Relaxed structures from a DFT study of a free-standing (001) film of 6 cation layers cut from tetragonal (P42/nmc) Hf0.5Zr0.5O2; indexed on a 3.6 × 3.6 × 5.2 Å cell, Hf and Zr in alternate planes, with 1 × (3 O replaced by 2 N) on each face per 26 Å² cell

They can include metastable forms, forms that only their symmetry keeps from distorting, and reference structures, such as a clean host or a free molecule. Many lattices were held, and may come from another functional. Learned potentials proposed many of the starting structures, and made any amorphous part.

A film (6 Hf, 4 N, 18 O and 6 Zr atoms), relaxed in r2SCAN+rVV10:
34
Lattice="5.0628 0 0 0 5.0632 0 0 0 29.2" pbc="T T F"
O 1.083 3.13 7.002
O 3.633 0.608 7.593
Hf 5.012 1.957 8.169
Zr 2.252 4.3 8.159
N 1.072 0.578 9.342
N 3.672 3.148 9.298
O 1.133 3.054 9.509
Hf 4.973 4.327 10.509
Zr 2.351 2.081 10.765
O 3.533 0.486 11.202
O 1.248 3.576 11.921
O 3.798 3.138 12.122
O 1.352 1.119 12.452
Zr 2.708 4.71 13.061
Hf 0.204 2.47 13.487
O 3.981 0.938 13.984
O 1.278 4.008 14.477
O 3.796 3.579 14.723
O 1.092 1.586 15.216
Hf 4.869 0.054 15.713
Zr 2.366 2.877 16.139
O 3.721 1.405 16.748
O 1.276 4.449 17.078
O 3.825 4.011 17.279
O 1.54 2.038 17.998
Zr 2.721 0.443 18.435
Hf 0.1 3.261 18.692
O 3.94 4.534 19.691
N 4.001 1.947 19.858
N 1.401 4.441 19.902
Hf 0.06 0.568 21.031
Zr 2.821 3.288 21.041
O 1.44 1.917 21.607
O 3.989 4.458 22.198

A film (6 Hf, 4 N, 18 O and 6 Zr atoms), relaxed in r2SCAN+rVV10:
34
Lattice="5.0628 0 0 0 5.0632 0 0 0 29.1" pbc="T T F"
O 1.227 3.75 7.013
O 3.807 1.281 7.625
Zr 2.409 4.961 8.136
Hf 0.111 2.631 8.223
N 3.795 3.843 9.29
N 1.283 1.246 9.368
O 1.287 3.799 9.531
Hf 5.028 4.943 10.572
Zr 2.378 2.59 10.719
O 4.121 1.572 11.236
O 1.086 3.87 11.948
O 3.634 3.925 12.062
O 1.542 1.42 12.386
Hf 4.864 2.527 13.053
Zr 2.33 4.87 13.424
O 4.153 0.844 13.969
O 1.068 3.464 14.46
O 3.615 3.475 14.627
O 1.614 0.811 15.171
Hf 4.869 4.855 15.678
Zr 2.348 2.511 16.049
O 4.117 1.385 16.755
O 1.106 3.919 17.027
O 3.655 3.845 17.142
O 1.618 1.596 17.899
Hf 4.948 2.599 18.377
Zr 2.54 4.954 18.53
O 3.869 3.814 19.567
N 3.908 1.269 19.74
N 1.302 3.83 19.801
Zr 2.705 2.64 20.916
Hf 5.003 4.971 20.927
O 1.351 1.24 21.478
O 3.851 3.797 22.087

A film (6 Hf, 4 N, 18 O and 6 Zr atoms), relaxed in r2SCAN+rVV10:
34
Lattice="5.0628 0 0 0 5.0632 0 0 0 29.1" pbc="T T F"
O 1.245 3.797 7.009
O 3.765 1.267 7.613
Hf 0.072 2.64 8.168
Zr 2.404 4.94 8.181
N 1.182 1.259 9.286
N 3.795 3.757 9.364
O 1.242 3.768 9.528
Hf 0.097 0.021 10.571
Zr 2.451 2.674 10.713
O 3.451 0.917 11.206
O 1.158 3.953 11.953
O 1.095 1.42 12.065
O 3.626 3.487 12.381
Zr 2.517 0.194 13.054
Hf 0.173 2.729 13.425
O 4.199 0.936 13.96
O 1.543 3.997 14.467
O 1.543 1.465 14.633
O 4.199 3.467 15.141
Hf 0.173 0.197 15.675
Zr 2.517 2.725 16.046
O 3.626 0.955 16.719
O 1.096 3.952 17.035
O 1.158 1.421 17.147
O 3.451 3.449 17.894
Zr 2.451 0.143 18.387
Hf 0.097 2.553 18.529
O 1.242 1.237 19.572
N 3.796 1.225 19.736
N 1.183 3.79 19.814
Hf 0.073 0.108 20.932
Zr 2.405 2.409 20.919
O 3.766 3.799 21.487
O 1.246 1.265 22.091

A film (6 Hf, 4 N, 18 O and 6 Zr atoms), relaxed in r2SCAN+rVV10:
34
Lattice="5.0628 0 0 0 5.0632 0 0 0 29.2" pbc="T T F"
O 1.863 3.937 7.009
O 4.439 1.437 7.608
Zr 3.074 0.035 8.14
Hf 0.734 2.799 8.207
N 1.878 1.386 9.304
N 4.457 3.968 9.358
O 1.981 3.924 9.514
Hf 0.708 0.084 10.519
Zr 2.963 2.707 10.77
O 4.538 1.504 11.239
O 1.457 3.792 11.917
O 1.881 1.265 12.121
O 3.931 3.691 12.459
Hf 0.339 2.351 13.066
Zr 2.577 4.858 13.487
O 4.094 1.115 14.011
O 1.015 3.782 14.468
O 1.445 1.28 14.723
O 3.451 3.978 15.233
Hf 4.98 0.202 15.725
Zr 2.168 2.695 16.143
O 3.613 1.312 16.804
O 0.6 3.789 17.068
O 1.004 1.265 17.27
O 3.023 3.516 17.997
Hf 4.633 2.375 18.438
Zr 1.862 5.024 18.673
O 0.584 1.177 19.687
N 3.175 1.152 19.842
N 0.619 3.707 19.882
Hf 4.535 0.007 21.02
Zr 1.801 2.312 21.025
O 3.139 3.73 21.581
O 0.637 1.15 22.191

A film (6 Hf, 4 N, 18 O and 6 Zr atoms), relaxed in r2SCAN+rVV10:
34
Lattice="5.0628 0 0 0 5.0632 0 0 0 29.1" pbc="T T F"
O 1.258 3.793 7.018
O 3.813 1.346 7.639
Zr 2.472 4.969 8.143
Hf 0.141 2.675 8.229
N 1.321 1.273 9.304
N 3.841 3.869 9.368
O 1.323 3.84 9.536
Zr 2.463 2.507 10.571
Hf 0.11 4.92 10.73
O 4.153 1.577 11.232
O 1.347 3.614 11.953
O 1.413 1.082 12.071
O 3.968 4.067 12.354
Hf 0.026 2.327 13.05
Zr 2.369 4.848 13.42
O 3.387 1.627 13.938
O 0.95 3.601 14.467
O 0.95 1.069 14.633
O 3.387 4.158 15.162
Zr 2.369 2.316 15.68
Hf 0.026 4.859 16.05
O 3.968 1.536 16.747
O 1.413 3.614 17.029
O 1.348 1.083 17.147
O 4.154 4.109 17.868
Hf 0.111 2.389 18.37
Zr 2.464 5.039 18.529
O 1.324 1.31 19.564
N 3.842 1.338 19.732
N 1.322 3.805 19.796
Hf 0.142 0.145 20.871
Zr 2.473 2.438 20.957
O 3.814 3.878 21.461
O 1.26 1.262 22.082
